Relaxed structures from a DFT study of N on Si's site next to interstitial O in Si (Fd-3m)

They can include metastable forms and reference structures, such as a clean host or a free molecule. Learned potentials proposed many of the starting structures, and made any amorphous part.

A periodic cell (NOSi255, charge +1), relaxed in HSE06:
257
Lattice="-10.8781 10.8781 10.8781 10.8781 -10.8781 10.8781 10.8781 10.8781 -10.8781" pbc="T T T"
Si 9.515 9.515 -9.515
Si 8.157 10.879 -8.156
Si 6.797 9.519 -6.797
Si 12.235 9.518 -6.799
Si 5.439 5.44 -5.435
Si 8.157 8.158 -5.438
Si 13.599 8.152 -5.442
Si 5.439 10.881 -5.437
Si 9.515 4.084 -4.074
Si 6.804 6.801 -4.072
Si 12.237 6.796 -4.083
Si 4.093 9.521 -4.066
Si 9.518 9.519 -4.08
Si 6.794 12.244 -4.078
Si 4.085 4.11 -4.046
Si 13.595 5.39 -2.767
Si 5.445 2.723 -2.716
Si 10.876 2.742 -2.697
Si 8.166 5.448 -2.707
Si 2.721 5.457 -2.701
Si 5.461 8.162 -2.697
Si 10.882 8.165 -2.717
Si 2.721 10.883 -2.721
Si 8.159 10.88 -2.718
Si 5.431 13.614 -2.731
Si 4.087 1.368 -1.353
Si 9.516 1.366 -1.356
Si 6.806 4.085 -1.356
Si 17.692 4.054 -1.375
Si 14.99 6.711 -1.446
Si 1.362 9.523 -1.36
Si 4.078 12.249 -1.368
Si 4.068 17.686 -1.372
Si 12.239 4.116 -1.325
Si 4.087 6.81 -1.344
Si 9.53 6.813 -1.344
Si 6.833 9.524 -1.325
Si 13.638 8.058 -0.123
Si 5.442 0.006 0.001
Si 10.875 0.003 -0.001
Si 2.725 2.72 0.004
Si 8.169 2.736 0.007
Si 13.597 2.722 0
Si 19.046 2.704 -0.004
Si 5.449 5.445 0.006
Si 16.337 5.407 -0.02
Si 2.719 8.164 0.004
Si 5.437 10.884 -0.004
Si 10.88 10.873 0.008
Si 2.716 13.622 -0.025
Si 0.003 21.749 0.004
Si 10.893 5.514 0.062
Si 8.211 8.163 0.058
Si 1.359 12.252 1.345
Si 4.08 -1.356 1.359
Si 1.372 1.349 1.361
Si 6.807 1.371 1.36
Si 12.237 1.362 1.36
Si 17.678 1.358 1.359
Si -1.329 4.044 1.352
Si 4.086 4.086 1.363
Si 9.535 4.103 1.368
Si 14.964 4.077 1.353
Si 1.361 6.789 1.351
Si 6.811 6.808 1.37
Si 12.29 6.904 1.432
Si -1.355 9.515 1.357
Si 4.079 9.522 1.358
Si 9.583 9.551 1.441
Si 6.792 12.246 1.352
Si 4.075 14.964 1.352
Si 1.355 17.678 1.36
Si 5.435 -2.714 2.72
Si 16.316 -2.719 2.72
Si 2.73 0.001 2.724
Si 8.159 0.005 2.718
Si 13.603 0.002 2.713
Si 0.018 2.701 2.723
Si 5.463 2.744 2.722
Si 10.881 2.727 2.722
Si 16.316 2.722 2.72
Si -2.673 5.39 2.721
Si 2.721 5.44 2.721
Si 13.606 5.446 2.71
Si 8.216 5.499 2.724
Si 0.002 8.152 2.717
Si 5.437 8.161 2.721
Si -2.715 10.876 2.718
Si 2.714 10.879 2.708
Si 8.146 10.891 2.721
Si -0.002 13.599 2.716
Si 5.434 13.598 2.713
Si 2.718 16.318 2.717
Si -0.009 19.029 2.723
Si 11.061 8.378 2.929
Si 9.516 -4.072 4.072
Si 14.958 -4.077 4.083
Si 6.799 -1.355 4.077
Si 12.242 -1.358 4.074
Si -1.373 1.372 4.082
Si 4.093 1.374 4.079
Si 9.518 1.364 4.08
Si 14.956 1.362 4.079
Si 1.362 4.079 4.081
Si 6.834 4.117 4.084
Si 12.241 4.091 4.076
Si -1.357 6.796 4.08
Si 4.078 6.8 4.083
Si 9.594 6.88 4.111
Si 1.359 9.518 4.082
Si 6.798 9.517 4.079
Si -1.359 12.239 4.08
Si 4.077 12.227 4.066
Si 9.563 12.182 4.072
Si 6.823 14.928 4.071
Si 1.358 14.957 4.076
Si -1.378 17.661 4.078
N 12.133 9.596 4.184
Si 10.999 10.71 5.317
Si 10.872 -5.425 5.444
Si 8.162 -2.715 5.431
Si 13.606 -2.714 5.444
Si -0.007 0.006 5.438
Si 5.44 0.003 5.439
Si 10.882 0.003 5.434
Si -2.743 2.742 5.44
Si 2.722 2.721 5.44
Si 8.156 2.722 5.444
Si 13.594 2.727 5.435
Si 0.001 5.438 5.444
Si 5.437 5.439 5.443
Si 10.874 5.438 5.442
Si -2.723 8.165 5.434
Si 2.715 8.151 5.448
Si 8.147 8.155 5.447
Si 0 10.884 5.445
Si 5.434 10.871 5.435
Si -2.723 13.596 5.44
Si 2.715 13.579 5.421
Si 8.191 13.556 5.447
Si -0.005 16.316 5.437
Si 5.455 16.294 5.43
Si 12.206 6.88 6.723
Si 6.812 -4.091 6.781
Si 12.244 -4.072 6.8
Si 4.081 -1.364 6.793
Si 9.523 -1.358 6.794
Si 1.358 1.361 6.797
Si 6.791 1.36 6.808
Si 12.236 1.364 6.798
Si -1.366 4.084 6.801
Si 4.078 4.074 6.806
Si 9.512 4.079 6.805
Si 14.949 4.103 6.781
Si -4.096 6.813 6.786
Si 1.36 6.783 6.816
Si 6.791 6.792 6.807
Si -1.36 9.519 6.798
Si 4.075 9.515 6.801
Si 9.553 9.492 6.763
Si -4.081 12.235 6.796
Si 6.801 12.223 6.792
Si 1.357 12.25 6.811
Si 4.086 14.922 6.767
Si 5.45 -2.733 8.135
Si 13.592 5.499 8.101
Si -5.498 8.163 8.106
Si 8.19 10.877 8.126
Si 5.443 13.582 8.149
Si 8.164 -5.448 8.152
Si 10.885 -2.715 8.154
Si 2.72 -0.002 8.153
Si 8.161 -0.003 8.155
Si -0.002 2.717 8.162
Si 5.426 2.714 8.175
Si 10.873 2.722 8.16
Si -2.732 5.448 8.15
Si 2.716 5.412 8.187
Si 8.151 5.434 8.166
Si -0.002 8.158 8.159
Si 5.434 8.155 8.163
Si 10.869 8.155 8.169
Si -8.16 10.891 8.171
Si -2.722 10.88 8.157
Si 2.716 10.879 8.16
Si 12.245 -6.828 9.493
Si 9.535 -4.091 9.504
Si 1.377 -1.364 9.518
Si 6.808 -1.382 9.508
Si 4.064 1.345 9.537
Si -1.357 1.357 9.519
Si 9.509 1.36 9.525
Si -4.084 4.085 9.511
Si 6.79 4.073 9.527
Si 12.232 4.117 9.482
Si -1.367 6.801 9.512
Si 4.075 6.79 9.527
Si 9.509 6.792 9.525
Si -9.519 9.517 9.518
Si -4.115 9.524 9.483
Si 1.357 9.519 9.519
Si 6.818 9.513 9.498
Si 4.079 12.236 9.516
Si 9.524 12.223 9.515
Si 1.357 4.036 9.561
Si 10.886 -5.462 10.861
Si 8.182 -2.734 10.866
Si 5.449 -0.013 10.867
Si 10.878 0.003 10.876
Si -2.723 2.723 10.871
Si 8.141 2.714 10.891
Si -5.446 5.445 10.867
Si -0.005 5.44 10.877
Si 5.428 5.426 10.888
Si 10.873 5.439 10.879
Si -8.161 8.161 10.879
Si -2.743 8.162 10.855
Si 2.718 8.159 10.878
Si 8.154 8.155 10.882
Si 5.452 10.878 10.864
Si 2.704 2.653 10.96
Si 4.239 -1.617 12.077
Si 6.884 -4.167 12.205
Si -1.394 4.11 12.231
Si 9.51 4.074 12.238
Si -4.095 6.81 12.23
Si 1.355 6.801 12.237
Si 6.79 6.79 12.241
Si -1.374 9.521 12.224
Si 4.087 9.519 12.229
Si 1.255 1.337 12.348
Si 6.779 1.345 12.252
Si 4.062 4.067 12.254
O 3.127 -1.129 13.189
Si 5.561 -2.82 13.556
Si 5.357 2.653 13.612
Si -0.06 2.774 13.618
Si 2.712 5.443 13.605
Si 8.13 5.412 13.6
Si -2.739 5.457 13.595
Si -0.006 8.164 13.589
Si 2.297 -0.039 14.019
Si 4.006 -3.974 14.904
Si 6.798 -1.364 14.939
Si 6.764 -6.763 14.955
Si 6.755 4.036 14.959
Si 1.347 4.095 14.969
Si -6.791 6.789 14.955
Si 3.968 1.337 15.062
Si 2.509 -2.5 16.133
Si 5.376 -5.365 16.301
Si 5.431 -0.005 16.314
Si 2.699 2.774 16.376
Si 3.997 -1.327 17.612
Si 1.366 1.304 17.631
Si -1.354 4.071 17.67
Si -0.008 2.678 19.003

A periodic cell (NOSi255, net moment 1 μB), relaxed in HSE06:
257
Lattice="-10.8781 10.8781 10.8781 10.8781 -10.8781 10.8781 10.8781 10.8781 -10.8781" pbc="T T T"
Si 10.936 8.336 -8.238
Si 9.603 6.907 -6.828
Si 10.891 5.47 -5.462
Si 8.171 8.175 -5.455
Si 5.444 5.444 -5.436
Si 8.113 13.637 -5.426
Si 4.083 4.078 -4.072
Si 9.525 4.104 -4.096
Si 6.81 6.809 -4.09
Si 12.257 6.813 -4.098
Si 9.539 9.536 -4.117
Si 6.789 12.238 -4.077
Si 5.434 2.716 -2.706
Si 10.875 2.736 -2.727
Si 16.325 2.706 -2.707
Si 2.718 5.412 -2.688
Si 8.16 5.446 -2.726
Si 13.614 5.446 -2.726
Si 5.443 8.161 -2.727
Si 10.889 8.173 -2.741
Si 8.173 10.879 -2.735
Si 5.432 13.595 -2.719
Si 9.513 1.37 -1.363
Si 14.953 1.356 -1.354
Si 6.799 4.085 -1.362
Si 12.241 4.088 -1.366
Si 4.08 6.802 -1.363
Si 9.524 6.81 -1.377
Si 6.807 9.52 -1.371
Si 4.073 12.238 -1.359
Si 9.516 12.235 -1.355
Si 6.798 14.95 -1.361
Si 4.091 17.656 -1.384
Si 4.081 1.345 -1.338
Si 1.368 4.031 -1.307
Si 10.871 0.007 0.001
Si 8.143 2.718 0.005
Si 13.593 2.722 -0.001
Si 0.009 5.439 0.005
Si 5.439 5.447 -0.004
Si 10.872 5.444 -0.007
Si 16.322 5.432 0.011
Si 2.719 8.163 -0.003
Si 8.161 8.158 -0.006
Si 5.444 10.879 -0.008
Si 10.878 10.875 0.003
Si 2.713 13.6 -0.002
Si 8.158 13.594 0.003
Si 0.011 16.338 0.015
Si 5.441 16.308 -0.004
Si 0.087 0.019 0.101
Si 2.728 2.658 0.083
Si 9.511 -1.357 1.361
Si 6.774 1.348 1.358
Si 12.232 1.362 1.362
Si 17.663 1.368 1.355
Si 4.076 4.092 1.353
Si 9.507 4.079 1.354
Si 14.949 4.08 1.364
Si 1.364 6.804 1.362
Si 6.797 6.799 1.357
Si 12.23 6.799 1.359
Si -1.346 9.527 1.374
Si 4.083 9.521 1.354
Si 9.515 9.515 1.36
Si 1.349 12.241 1.35
Si 6.797 12.236 1.361
Si -1.356 14.971 1.357
Si 4.075 14.959 1.359
Si 1.378 17.717 1.369
Si 1.447 1.336 1.609
Si 10.874 -2.717 2.722
Si 8.138 -0.007 2.719
Si 13.592 -0.007 2.719
Si 19.022 0.021 2.715
Si 5.298 2.611 2.699
Si 10.866 2.72 2.719
Si 16.306 2.723 2.72
Si -0.037 2.771 2.731
Si 2.711 5.441 2.725
Si 8.106 5.393 2.719
Si 13.587 5.441 2.721
Si 10.858 8.142 2.722
Si 0.009 8.165 2.726
Si 5.438 8.16 2.718
Si -2.721 10.886 2.72
Si 2.722 10.883 2.712
Si 8.159 10.875 2.722
Si -0.003 13.603 2.717
Si 5.44 13.597 2.722
Si 2.724 16.322 2.728
Si -2.668 16.375 2.721
N 2.303 0.48 2.95
Si 1.356 -0.813 3.748
Si 3.698 1.234 3.894
Si 9.514 -4.078 4.082
Si 14.957 -4.079 4.083
Si 6.768 -1.365 4.075
Si 12.233 -1.364 4.088
Si 17.674 -1.352 4.072
Si -1.425 1.432 4.078
Si 9.502 1.355 4.073
Si 14.951 1.356 4.076
Si 6.711 3.999 4.06
Si 1.324 4.115 4.095
Si 12.226 4.08 4.08
Si 17.65 4.102 4.076
Si -1.368 6.816 4.08
Si 4.077 6.8 4.077
Si 9.484 6.769 4.076
Si 14.945 6.806 4.078
Si 1.369 9.524 4.078
Si 6.799 9.517 4.083
Si 12.233 9.507 4.078
Si -1.362 12.246 4.08
Si 4.085 12.237 4.084
Si -4.048 14.995 4.075
Si 1.362 14.96 4.076
Si 4.182 17.561 4.1
O 2.497 -1.692 4.472
Si 5.266 -0.028 5.315
Si 10.878 -5.439 5.444
Si 8.146 -2.715 5.438
Si 10.868 0.003 5.437
Si 16.312 0 5.437
Si -0.04 0.1 5.408
Si 2.675 2.72 5.417
Si 8.12 2.7 5.425
Si 13.589 2.714 5.432
Si 5.428 5.425 5.428
Si 10.86 5.434 5.441
Si 16.299 5.451 5.438
Si -2.725 8.17 5.437
Si 2.721 8.163 5.438
Si 8.155 8.154 5.443
Si 13.59 8.158 5.443
Si -5.442 10.887 5.442
Si 0.005 10.884 5.432
Si -2.717 13.612 5.439
Si 2.721 13.599 5.44
Si 13.594 -2.73 5.451
Si -0.02 5.469 5.455
Si 5.451 10.88 5.451
Si 2.973 -2.833 5.552
Si 6.694 1.332 6.705
Si 9.535 -6.809 6.809
Si 6.825 -4.094 6.814
Si 12.238 -4.096 6.819
Si 9.508 -1.358 6.795
Si 14.954 -1.359 6.798
Si 1.345 1.378 6.81
Si 12.228 1.363 6.799
Si -1.366 4.086 6.806
Si 4.066 4.065 6.776
Si 9.491 4.067 6.787
Si 14.952 4.071 6.789
Si -4.079 6.799 6.791
Si 1.359 6.811 6.805
Si 6.792 6.788 6.791
Si 12.228 6.797 6.803
Si -6.8 9.519 6.799
Si -1.352 9.523 6.789
Si 4.075 9.522 6.796
Si 9.523 9.512 6.807
Si -4.08 12.246 6.801
Si 1.357 12.243 6.799
Si 6.826 12.229 6.824
Si 4.092 14.938 6.808
Si 4.176 -1.386 6.907
Si 8.105 0.006 8.108
Si 5.424 2.709 8.135
Si 2.715 5.431 8.147
Si 13.593 5.426 8.145
Si -5.435 8.155 8.149
Si 5.43 8.154 8.145
Si -2.707 10.883 8.144
Si 10.893 -8.166 8.172
Si 8.179 -5.449 8.171
Si 5.517 -2.742 8.234
Si 10.874 -2.716 8.157
Si 2.717 -0.01 8.154
Si 13.592 0.002 8.156
Si -0.007 2.728 8.176
Si 10.864 2.725 8.155
Si -2.724 5.443 8.163
Si 8.155 5.436 8.157
Si -0.001 8.166 8.162
Si 10.882 8.164 8.175
Si -8.154 10.875 8.169
Si 2.715 10.881 8.159
Si 8.197 10.876 8.197
Si 6.804 -6.803 9.522
Si 4.088 -4.084 9.533
Si 9.532 -4.08 9.525
Si 1.36 -1.36 9.52
Si 12.232 -1.356 9.516
Si 4.074 1.357 9.511
Si 9.484 1.362 9.486
Si 1.363 4.083 9.524
Si 6.789 4.071 9.503
Si 12.23 4.087 9.52
Si -1.355 6.797 9.518
Si 4.076 6.793 9.51
Si 9.517 6.798 9.52
Si -9.51 9.526 9.542
Si -4.056 9.506 9.495
Si 1.355 9.524 9.522
Si 6.785 9.519 9.502
Si 9.579 -9.518 9.575
Si 6.843 -1.353 9.557
Si -8.138 8.137 10.85
Si 8.163 -8.159 10.882
Si 2.719 -2.72 10.881
Si 8.188 -2.72 10.903
Si 5.441 0.005 10.879
Si 10.858 0.007 10.859
Si 2.724 2.718 10.879
Si 8.155 2.729 10.872
Si 0.005 5.44 10.881
Si 5.439 5.436 10.872
Si -2.713 8.152 10.876
Si 2.716 8.155 10.873
Si 8.132 8.16 10.852
Si -5.411 10.853 10.856
Si 5.432 10.874 10.877
Si 9.499 -6.773 12.23
Si 6.795 -4.069 12.242
Si 4.079 -1.355 12.238
Si 1.366 1.355 12.237
Si 6.799 1.371 12.238
Si -1.345 4.066 12.235
Si 4.081 4.082 12.238
Si -4.056 6.77 12.229
Si 1.358 6.802 12.242
Si 6.8 6.801 12.234
Si -6.686 9.4 12.151
Si 4.075 9.513 12.236
Si 9.469 9.548 12.186
Si 8.148 -5.424 13.604
Si 5.434 -2.713 13.6
Si 2.722 0 13.601
Si 0.011 2.71 13.6
Si 5.457 2.743 13.601
Si -2.698 5.418 13.598
Si 2.72 5.441 13.599
Si -5.409 8.102 13.606
Si 5.437 8.157 13.596
Si 6.793 -1.349 14.958
Si -1.34 1.34 14.959
Si 4.086 1.373 14.956
Si -4.029 4.032 14.959
Si 1.361 4.081 14.96
Si 0.011 -0.013 16.324
Si -2.685 2.689 16.33
Si 2.722 2.722 16.321
Si -5.361 5.361 16.345
Si 1.369 1.354 17.683

A periodic cell (NOSi255, charge -1), relaxed in HSE06:
257
Lattice="-10.8781 10.8781 10.8781 10.8781 -10.8781 10.8781 10.8781 10.8781 -10.8781" pbc="T T T"
Si 10.949 8.336 -8.235
Si 9.607 6.908 -6.834
Si 10.891 5.469 -5.466
Si 8.168 8.169 -5.458
Si 5.441 5.437 -5.437
Si 8.103 13.64 -5.427
Si 4.084 4.068 -4.07
Si 9.526 4.103 -4.101
Si 6.807 6.803 -4.093
Si 12.259 6.814 -4.104
Si 9.518 9.532 -4.104
Si 6.783 12.237 -4.077
Si 5.43 2.702 -2.702
Si 10.875 2.732 -2.731
Si 2.716 5.401 -2.687
Si 8.157 5.44 -2.728
Si 13.612 5.445 -2.73
Si 5.44 8.156 -2.728
Si 10.886 8.17 -2.744
Si 8.159 10.877 -2.727
Si 5.428 13.595 -2.721
Si 6.798 4.076 -1.366
Si 12.24 4.086 -1.37
Si 17.682 4.072 -1.362
Si 4.079 6.793 -1.364
Si 9.522 6.806 -1.38
Si 6.798 9.516 -1.366
Si 12.237 9.516 -1.364
Si 4.069 12.239 -1.361
Si 9.513 12.233 -1.356
Si 6.795 14.95 -1.363
Si 4.081 17.671 -1.372
Si 1.373 4.013 -1.301
Si 10.867 0.003 -0.003
Si 8.137 2.704 0.003
Si 13.591 2.72 -0.005
Si 0.009 5.431 0
Si 5.437 5.435 -0.006
Si 10.868 5.439 -0.01
Si 16.32 5.429 0.007
Si 2.718 8.158 -0.006
Si 8.158 8.153 -0.007
Si 13.596 8.156 -0.001
Si 5.438 10.878 -0.007
Si 10.877 10.871 -0.001
Si 2.713 13.604 -0.004
Si 8.156 13.593 0
Si 0.024 16.351 0.016
Si 0.097 0.012 0.101
Si 2.732 2.631 0.089
Si 6.756 1.321 1.329
Si 17.662 1.365 1.349
Si 9.502 4.07 1.348
Si 1.349 12.241 1.346
Si 1.405 17.744 1.346
Si 4.052 -1.282 1.43
Si 12.229 1.358 1.358
Si 4.074 4.077 1.353
Si 14.947 4.078 1.36
Si 1.363 6.797 1.358
Si 6.794 6.79 1.354
Si 12.227 6.796 1.354
Si -1.345 9.525 1.371
Si 4.081 9.517 1.352
Si 9.513 9.512 1.357
Si 6.794 12.236 1.359
Si -1.348 14.977 1.35
Si 4.074 14.968 1.354
Si 1.423 1.341 1.625
Si 10.869 -2.718 2.717
Si 8.125 -0.01 2.712
Si 13.59 -0.01 2.715
Si 19.02 0.018 2.711
Si 5.29 2.582 2.69
Si 10.863 2.716 2.715
Si 16.304 2.719 2.715
Si -0.055 2.781 2.728
Si 2.71 5.432 2.721
Si 8.102 5.383 2.717
Si 13.585 5.439 2.718
Si 10.856 8.138 2.72
Si 0.01 8.161 2.722
Si 5.438 8.154 2.716
Si 2.723 10.882 2.707
Si 8.157 10.874 2.719
Si -0.001 13.605 2.713
Si 5.438 13.601 2.717
Si 2.723 16.337 2.721
Si -2.666 16.374 2.719
N 2.181 0.573 3.056
Si 1.315 -0.795 3.781
Si 3.683 1.213 3.885
Si 6.75 -1.387 4.047
Si 6.702 3.981 4.048
Si 12.231 -1.369 4.084
Si 17.672 -1.355 4.069
Si 9.496 1.347 4.064
Si -1.439 1.439 4.077
Si 14.948 1.352 4.072
Si 1.321 4.108 4.094
Si 12.224 4.076 4.076
Si 17.643 4.103 4.073
Si -1.369 6.814 4.077
Si 4.076 6.792 4.073
Si 9.482 6.763 4.072
Si 14.94 6.807 4.076
Si 1.373 9.521 4.071
Si 6.799 9.512 4.081
Si 12.23 9.505 4.076
Si -1.36 12.246 4.074
Si 4.085 12.238 4.079
Si 9.535 12.217 4.079
Si -4.047 14.993 4.072
Si 1.367 14.966 4.067
O 2.464 -1.637 4.537
Si 5.264 -0.037 5.297
Si 10.876 -5.442 5.44
Si 8.139 -2.713 5.424
Si 13.592 -2.735 5.448
Si 10.865 0.001 5.432
Si 16.309 -0.003 5.434
Si -0.081 0.102 5.425
Si 2.678 2.71 5.41
Si 8.118 2.695 5.419
Si 13.589 2.712 5.429
Si 5.427 5.413 5.423
Si 10.861 5.432 5.44
Si 16.295 5.451 5.435
Si -2.725 8.168 5.434
Si 2.722 8.158 5.433
Si 8.157 8.15 5.442
Si 13.588 8.159 5.444
Si -5.444 10.883 5.442
Si 0.01 10.881 5.422
Si 5.451 10.878 5.447
Si 10.887 10.865 5.445
Si -2.718 13.608 5.436
Si 2.72 13.601 5.433
Si 2.972 -2.825 5.544
Si -0.019 5.466 5.45
Si 6.689 1.322 6.693
Si 6.825 -4.094 6.805
Si 12.237 -4.103 6.818
Si 9.503 -1.363 6.786
Si 14.951 -1.363 6.796
Si 1.339 1.374 6.803
Si 12.226 1.36 6.794
Si -1.367 4.084 6.803
Si 4.059 4.059 6.773
Si 9.489 4.062 6.782
Si 14.947 4.071 6.788
Si -4.081 6.797 6.788
Si 1.358 6.809 6.802
Si 6.791 6.78 6.784
Si 12.228 6.794 6.803
Si -6.8 9.516 6.804
Si -1.346 9.523 6.779
Si 4.076 9.519 6.792
Si 9.528 9.507 6.809
Si -4.078 12.242 6.799
Si 1.358 12.243 6.792
Si 6.826 12.227 6.82
Si 4.092 14.946 6.796
Si 4.183 -1.39 6.903
Si 2.715 -0.015 8.145
Si 8.104 0.005 8.101
Si 5.424 2.704 8.127
Si 2.715 5.428 8.145
Si 13.6 5.432 8.149
Si -5.431 8.149 8.15
Si 5.431 8.15 8.141
Si -2.701 10.875 8.134
Si 10.894 -8.172 8.171
Si 8.177 -5.451 8.163
Si 5.521 -2.744 8.231
Si 10.871 -2.718 8.151
Si 13.59 0.001 8.153
Si -0.007 2.723 8.173
Si 10.865 2.726 8.152
Si -2.724 5.44 8.159
Si 8.157 5.435 8.154
Si -0.001 8.164 8.156
Si 10.894 8.167 8.182
Si -8.153 10.872 8.179
Si 2.714 10.879 8.153
Si 8.198 10.875 8.194
Si 5.444 13.587 8.161
Si 4.089 -4.086 9.528
Si 9.533 -4.085 9.52
Si 12.231 -1.36 9.512
Si 4.073 1.353 9.503
Si 9.484 1.36 9.481
Si 1.361 4.08 9.521
Si 6.789 4.067 9.497
Si 12.23 4.091 9.516
Si -1.355 6.796 9.515
Si 4.076 6.791 9.507
Si 9.521 6.798 9.516
Si -4.051 9.51 9.484
Si 1.354 9.523 9.518
Si 6.787 9.515 9.499
Si -1.366 12.244 9.508
Si 4.074 12.235 9.516
Si 9.584 -9.527 9.577
Si 6.846 -1.355 9.554
Si -9.485 9.506 9.563
Si -6.775 12.196 9.556
Si 8.163 -8.162 10.877
Si 8.19 -2.723 10.9
Si 5.442 0.004 10.874
Si 10.859 0.006 10.856
Si 2.724 2.714 10.874
Si 8.159 2.731 10.869
Si -5.435 5.436 10.867
Si 0.004 5.436 10.877
Si 5.44 5.432 10.868
Si -2.717 8.147 10.867
Si -8.055 8.193 10.898
Si 2.715 8.153 10.869
Si 8.138 8.159 10.851
Si -5.43 10.778 10.87
Si 5.431 10.872 10.87
Si 9.487 -6.766 12.228
Si 6.79 -4.067 12.238
Si 4.078 -1.356 12.233
Si 1.366 1.351 12.234
Si 6.801 1.371 12.233
Si -1.345 4.063 12.235
Si 4.081 4.079 12.234
Si -4.063 6.776 12.231
Si 1.356 6.8 12.239
Si 6.802 6.799 12.229
Si -1.374 9.518 12.234
Si 4.074 9.511 12.232
Si 9.476 9.545 12.188
Si -5.445 8.146 13.522
Si 8.139 -5.42 13.601
Si 5.43 -2.712 13.597
Si 2.721 -0.003 13.599
Si 8.157 0.006 13.595
Si 0.01 2.707 13.596
Si 5.457 2.74 13.598
Si -2.701 5.42 13.587
Si 2.718 5.437 13.595
Si 5.436 8.154 13.592
Si -6.688 6.722 14.942
Si 6.792 -1.35 14.956
Si 4.086 1.37 14.955
Si -4.034 4.041 14.954
Si 1.36 4.076 14.958
Si -1.367 6.796 14.955
Si 4.079 6.794 14.958
Si -2.691 2.692 16.324
Si 2.72 2.717 16.321
Si -5.376 5.383 16.325
Si 1.372 1.346 17.685
Si -1.342 4.064 17.686
